Relaxed structures: Pnma GaO2H(100) on Fd-3m Si(100)

6 cells of GaO2H(100) on 5 of Si(100), with [010] along [01-3]; the film is strained by −3.6% and −4.1% in the plane and +3.3% along its normal. The learned potential PET-MAD placed the film on the substrate, for up to three pairs of terminations. DFT then relaxed up to 6 Å on each side of the interface, with the rest of the substrate held and the rest of the film rigid, and the same atoms of each slab alone.

The interface (48 Ga, 58 H, 96 O and 85 Si atoms), relaxed in r2SCAN+rVV10:
287
Lattice="3.8403 7.6806 0 -7.6806 3.8403 0 0 0 57.6" pbc="T T F"
H -1.918 1.659 6.914
H -5.758 5.5 6.914
H -1.918 5.5 6.914
H 1.923 5.5 6.914
H -1.918 9.34 6.914
H -5.766 3.691 8.064
H -1.926 3.691 8.064
H -5.766 7.531 8.064
H -1.926 7.531 8.064
H 1.915 7.531 8.064
Si -1.92 2.223 8.288
Si -5.761 6.063 8.288
Si -1.92 6.063 8.288
Si 1.92 6.063 8.288
Si -1.92 9.904 8.288
Si -0.001 1.895 9.579
Si -3.842 5.736 9.579
Si -0.001 5.736 9.579
Si -3.842 9.576 9.579
Si -0.001 9.576 9.579
Si -3.84 3.818 10.936
Si 0 3.818 10.936
Si -3.84 7.658 10.936
Si 0 7.658 10.936
Si -3.84 11.498 10.936
Si -5.761 3.842 12.291
Si -1.921 3.842 12.291
Si 1.92 3.842 12.291
Si -1.921 7.683 12.291
Si 1.92 7.683 12.291
Si -1.92 1.92 13.646
Si -5.76 5.76 13.646
Si -1.92 5.76 13.646
Si 1.92 5.76 13.646
Si -1.92 9.601 13.646
Si -3.84 1.92 15.004
Si 0 1.92 15.004
Si -3.84 5.76 15.004
Si 0 5.76 15.004
Si -3.84 9.601 15.004
Si 0 0 16.362
Si -3.84 3.84 16.362
Si 0 3.84 16.362
Si -3.84 7.681 16.362
Si 0 7.681 16.362
Si -5.76 3.84 17.719
Si -1.92 3.84 17.719
Si 1.92 3.84 17.719
Si -1.92 7.681 17.719
Si 1.92 7.681 17.719
Si -1.92 1.92 19.077
Si -5.76 5.76 19.077
Si -1.92 5.76 19.077
Si 1.92 5.76 19.077
Si -1.92 9.601 19.077
Si -3.84 1.92 20.435
Si 0 1.92 20.435
Si -3.84 5.76 20.435
Si 0 5.76 20.435
Si -3.84 9.601 20.435
Si 0 0 21.793
Si -3.84 3.84 21.793
Si 0 3.84 21.793
Si -3.84 7.681 21.793
Si 0 7.681 21.793
Si -5.76 3.84 23.15
Si -1.92 3.84 23.15
Si 1.92 3.84 23.15
Si -1.92 7.681 23.15
Si 1.92 7.681 23.15
Si -1.92 1.92 24.508
Si -5.76 5.76 24.508
Si -1.92 5.76 24.508
Si 1.92 5.76 24.508
Si -1.92 9.601 24.508
Si -3.839 9.568 25.823
Si -3.833 1.942 25.895
Si 0.005 1.991 25.881
Si -3.852 5.691 25.867
Si -0.014 5.766 25.866
Si -7.634 3.837 27.098
Si -3.905 7.627 27.159
Si -0.02 7.678 27.21
Si -3.814 3.824 27.341
Si -0.059 3.932 27.328
Si 1.976 7.7 28.411
Si -1.99 7.699 28.513
Si -5.808 3.798 28.596
Si 1.915 3.919 28.61
Si -1.938 3.91 28.805
Si -6.095 5.77 29.807
Si 2.6 5.896 29.767
Si -2.647 9.526 29.799
Si -1.948 1.798 29.909
Si -1.858 5.999 30.112
O -0.094 1.732 30.274
H -0.171 1.484 31.274
O 2.029 6.202 31.319
O -2.998 6.285 31.371
O -2.162 9.098 31.413
O 0.508 4.053 31.647
Ga 0.153 5.985 31.556
O -4.386 3.687 31.675
Ga -5.021 5.509 31.928
H -3.552 3.379 32.108
H 1.396 3.902 32.064
H -0.398 8.288 32.197
Ga -1.873 0.986 32.448
Ga -3.273 7.843 32.532
H -4.512 9.929 32.465
H -2.068 5.447 32.553
Ga -1.98 10.563 32.679
Ga -0.78 3.363 32.807
O 0.191 7.742 32.758
O -4.96 7.154 32.957
O -6.341 4.601 33.072
O -1.269 5.227 33.094
O -3.803 9.707 33.148
O -2.49 2.727 33.158
O -2.367 7.492 34.11
O 1.4 5.459 34.22
O -1.138 9.933 34.209
O 0.142 2.983 34.323
O -3.691 4.934 34.289
O 2.644 8.114 34.27
Ga 0.553 1.18 34.774
Ga -3.366 3.134 34.81
H 0.637 5.806 34.799
Ga 2.952 6.348 34.846
Ga -5.815 7.496 34.758
Ga -0.733 8.172 34.818
H -4.471 5.298 34.889
Ga -2.052 5.72 34.879
H -3.432 8.044 35.235
H 1.674 8.63 35.183
H -2.237 10.463 35.292
H -0.886 3.49 35.365
O -5.57 5.815 35.622
O -0.463 6.479 35.6
O -4.277 8.393 35.621
O 0.82 9.034 35.622
O -3.043 10.923 35.642
O -1.737 3.91 35.687
O -0.163 1.523 36.748
O -4.003 3.443 36.748
O 1.118 4.083 36.748
O -2.723 6.003 36.748
O 2.398 6.643 36.748
O -1.443 8.563 36.748
H -0.998 1.932 37.162
H -4.838 3.853 37.162
H 0.282 4.493 37.162
H -3.558 6.413 37.162
H 1.562 7.053 37.162
H -2.278 8.973 37.162
Ga -2.396 4.24 37.619
Ga -6.236 6.16 37.619
Ga -1.116 6.8 37.619
Ga -4.956 8.72 37.619
Ga 0.164 9.36 37.619
Ga -3.676 11.28 37.619
O -2.017 2.452 38.147
O -5.857 4.372 38.147
O -0.737 5.012 38.147
O -4.577 6.932 38.147
O 0.543 7.572 38.147
O -3.297 9.492 38.147
O 0.544 2.773 39.278
O -3.296 4.693 39.278
O 1.824 5.333 39.278
O -2.016 7.254 39.278
O 3.104 7.894 39.278
O -0.736 9.814 39.278
Ga -1.115 2 39.808
Ga -4.955 3.92 39.808
Ga 0.165 4.56 39.808
Ga -3.675 6.481 39.808
Ga 1.445 7.121 39.808
Ga -2.395 9.041 39.808
H -2.281 4.169 40.267
H -6.122 6.089 40.267
H -1.001 6.729 40.267
H -4.842 8.649 40.267
H 0.279 9.289 40.267
H -3.561 11.21 40.267
O -1.442 3.762 40.677
O -5.282 5.682 40.677
O -0.162 6.322 40.677
O -4.002 8.242 40.677
O 1.118 8.882 40.677
O -2.722 10.802 40.677
O -0.476 1.679 41.787
O -4.316 3.599 41.787
O 0.804 4.24 41.787
O -3.036 6.16 41.787
O 2.085 6.8 41.787
O -1.756 8.72 41.787
H 0.36 1.27 42.202
H -3.48 3.19 42.202
H 1.64 3.83 42.202
H -2.2 5.75 42.202
H 2.92 6.39 42.202
H -0.92 8.31 42.202
Ga -0.798 3.441 42.658
Ga -4.639 5.361 42.658
Ga 0.482 6.001 42.658
Ga -3.358 7.921 42.658
Ga 1.762 8.561 42.658
Ga -2.078 10.481 42.658
O -2.455 2.667 43.189
O -6.296 4.587 43.189
O -1.175 5.227 43.189
O -5.016 7.147 43.189
O 0.105 7.787 43.189
O -3.736 9.707 43.189
O 0.104 2.991 44.318
O -3.736 4.911 44.318
O 1.384 5.551 44.318
O -2.456 7.471 44.318
O 2.664 8.111 44.318
O -1.176 10.031 44.318
Ga 0.482 1.203 44.849
Ga -3.358 3.123 44.849
Ga 1.762 3.763 44.849
Ga -2.078 5.684 44.849
Ga 3.043 6.324 44.849
Ga -0.798 8.244 44.849
H -0.921 3.513 45.306
H -4.762 5.433 45.306
H 0.359 6.073 45.306
H -3.482 7.993 45.306
H 1.639 8.633 45.306
H -2.201 10.553 45.306
O -1.756 3.921 45.722
O -5.597 5.841 45.722
O -0.476 6.481 45.722
O -4.317 8.402 45.722
O 0.804 9.042 45.722
O -3.037 10.962 45.722
O -0.17 1.53 46.828
O -4.01 3.45 46.828
O 1.11 4.09 46.828
O -2.73 6.011 46.828
O 2.39 6.651 46.828
O -1.45 8.571 46.828
H -1.01 1.949 47.211
H -4.851 3.87 47.211
H 0.27 4.51 47.211
H -3.571 6.43 47.211
H 1.55 7.07 47.211
H -2.291 8.99 47.211
Ga -2.424 4.256 47.715
Ga -6.264 6.176 47.715
Ga -1.144 6.816 47.715
Ga -4.984 8.736 47.715
Ga 0.137 9.377 47.715
Ga -3.704 11.297 47.715
O -2.033 2.46 48.191
O -5.873 4.38 48.191
O -0.753 5.021 48.191
O -4.593 6.941 48.191
O 0.527 7.581 48.191
O -3.313 9.501 48.191
O 0.568 2.762 49.398
O -3.272 4.682 49.398
O 1.848 5.322 49.398
O -1.992 7.242 49.398
O 3.129 7.882 49.398
O -0.712 9.802 49.398
Ga -1.153 2.022 49.811
Ga -4.993 3.942 49.811
Ga 0.127 4.582 49.811
Ga -3.713 6.502 49.811
Ga 1.407 7.142 49.811
Ga -2.433 9.062 49.811
H -2.098 4.093 50.59
H -5.939 6.013 50.59
H -0.818 6.654 50.59
H -4.658 8.574 50.59
H 0.462 9.214 50.59
H -3.378 11.134 50.59
O -1.245 3.667 50.83
O -5.085 5.588 50.83
O 0.035 6.228 50.83
O -3.805 8.148 50.83
O 1.315 8.788 50.83
O -2.525 10.708 50.83

The strained slab of Pnma GaO2H(100) alone (48 Ga, 48 H and 96 O atoms), relaxed in r2SCAN+rVV10:
192
Lattice="3.8403 7.6806 0 -7.6806 3.8403 0 0 0 33.6" pbc="T T F"
O -0.747 1.871 7.21
O -4.59 3.795 7.215
O 0.533 4.435 7.21
O -3.309 6.354 7.216
O 1.819 6.993 7.209
O -2.023 8.912 7.214
H 0.109 1.445 7.427
H -3.736 3.368 7.432
H 1.388 4.007 7.428
H -2.454 5.927 7.432
H 2.675 6.565 7.425
H -1.167 8.485 7.429
Ga -0.829 3.514 8.225
Ga -4.676 5.438 8.231
Ga 0.451 6.078 8.225
Ga -3.394 8 8.229
Ga 1.729 8.635 8.225
Ga -2.116 10.557 8.229
O -2.545 2.773 8.651
O -6.392 4.694 8.651
O -1.263 5.333 8.652
O -5.108 7.257 8.653
O 0.011 7.895 8.65
O -3.834 9.817 8.651
O 0.044 3.077 9.843
O -3.795 4.997 9.846
O 1.323 5.637 9.843
O -2.516 7.554 9.843
O 2.603 8.199 9.843
O -1.237 10.117 9.843
Ga 0.431 1.283 10.324
Ga -3.407 3.201 10.325
Ga 1.712 3.844 10.324
Ga -2.125 5.761 10.325
Ga 2.991 6.405 10.324
Ga -0.847 8.323 10.325
H -0.979 3.588 10.845
H -4.827 5.512 10.836
H 0.303 6.152 10.842
H -3.543 8.077 10.838
H 1.58 8.708 10.843
H -2.264 10.633 10.838
O -1.822 4.008 11.218
O -5.666 5.932 11.215
O -0.54 6.571 11.217
O -4.385 8.494 11.215
O 0.739 9.129 11.218
O -3.105 11.052 11.216
O -0.243 1.621 12.314
O -4.083 3.541 12.314
O 1.037 4.181 12.314
O -2.803 6.101 12.314
O 2.318 6.742 12.314
O -1.523 8.662 12.314
H -1.078 2.031 12.728
H -4.918 3.951 12.728
H 0.202 4.591 12.728
H -3.638 6.511 12.728
H 1.482 7.151 12.728
H -2.358 9.072 12.728
Ga -2.476 4.339 13.185
Ga -6.316 6.259 13.185
Ga -1.196 6.899 13.185
Ga -5.036 8.819 13.185
Ga 0.084 9.459 13.185
Ga -3.756 11.379 13.185
O -2.097 2.55 13.713
O -5.937 4.471 13.713
O -0.817 5.111 13.713
O -4.657 7.031 13.713
O 0.463 7.671 13.713
O -3.377 9.591 13.713
O 0.464 2.872 14.844
O -3.376 4.792 14.844
O 1.744 5.432 14.844
O -2.096 7.352 14.844
O 3.024 7.992 14.844
O -0.816 9.912 14.844
Ga -1.195 2.099 15.374
Ga -5.035 4.019 15.374
Ga 0.085 4.659 15.374
Ga -3.755 6.579 15.374
Ga 1.365 7.219 15.374
Ga -2.475 9.139 15.374
H -2.361 4.268 15.833
H -6.202 6.188 15.833
H -1.081 6.828 15.833
H -4.922 8.748 15.833
H 0.199 9.388 15.833
H -3.642 11.308 15.833
O -1.522 3.861 16.243
O -5.362 5.781 16.243
O -0.242 6.421 16.243
O -4.082 8.341 16.243
O 1.038 8.981 16.243
O -2.802 10.901 16.243
O -0.556 1.778 17.354
O -4.396 3.698 17.354
O 0.724 4.338 17.354
O -3.116 6.258 17.354
O 2.004 6.899 17.354
O -1.836 8.819 17.354
H 0.28 1.369 17.768
H -3.561 3.289 17.768
H 1.56 3.929 17.768
H -2.28 5.849 17.768
H 2.84 6.489 17.768
H -1 8.409 17.768
Ga -0.878 3.539 18.224
Ga -4.719 5.46 18.224
Ga 0.402 6.1 18.224
Ga -3.439 8.02 18.224
Ga 1.682 8.66 18.224
Ga -2.158 10.58 18.224
O -2.536 2.765 18.755
O -6.376 4.685 18.755
O -1.255 5.325 18.755
O -5.096 7.245 18.755
O 0.025 7.886 18.755
O -3.816 9.806 18.755
O 0.024 3.089 19.885
O -3.817 5.01 19.885
O 1.304 5.65 19.885
O -2.536 7.57 19.885
O 2.584 8.21 19.885
O -1.256 10.13 19.885
Ga 0.402 1.302 20.415
Ga -3.438 3.222 20.415
Ga 1.682 3.862 20.415
Ga -2.158 5.782 20.415
Ga 2.962 6.422 20.415
Ga -0.878 8.342 20.415
H -1.001 3.611 20.872
H -4.842 5.531 20.872
H 0.279 6.171 20.872
H -3.562 8.092 20.872
H 1.559 8.732 20.872
H -2.282 10.652 20.872
O -1.837 4.02 21.288
O -5.677 5.94 21.288
O -0.557 6.58 21.288
O -4.397 8.5 21.288
O 0.724 9.14 21.288
O -3.117 11.06 21.288
O -0.25 1.629 22.394
O -4.09 3.549 22.394
O 1.03 4.189 22.394
O -2.81 6.109 22.394
O 2.31 6.749 22.394
O -1.53 8.669 22.394
H -1.091 2.048 22.777
H -4.931 3.968 22.777
H 0.19 4.608 22.777
H -3.651 6.528 22.777
H 1.47 7.168 22.777
H -2.371 9.089 22.777
Ga -2.504 4.355 23.282
Ga -6.344 6.275 23.282
Ga -1.224 6.915 23.282
Ga -5.064 8.835 23.282
Ga 0.056 9.475 23.282
Ga -3.784 11.395 23.282
O -2.113 2.559 23.758
O -5.953 4.479 23.758
O -0.833 5.119 23.758
O -4.673 7.039 23.758
O 0.447 7.679 23.758
O -3.393 9.6 23.758
O 0.488 2.86 24.965
O -3.352 4.781 24.965
O 1.768 5.421 24.965
O -2.072 7.341 24.965
O 3.048 7.981 24.965
O -0.792 9.901 24.965
Ga -1.233 2.12 25.377
Ga -5.073 4.041 25.377
Ga 0.047 4.681 25.377
Ga -3.793 6.601 25.377
Ga 1.327 7.241 25.377
Ga -2.513 9.161 25.377
H -2.178 4.192 26.156
H -6.019 6.112 26.156
H -0.898 6.752 26.156
H -4.739 8.672 26.156
H 0.382 9.312 26.156
H -3.458 11.233 26.156
O -1.325 3.766 26.396
O -5.165 5.686 26.396
O -0.045 6.326 26.396
O -3.885 8.246 26.396
O 1.235 8.886 26.396
O -2.605 10.807 26.396
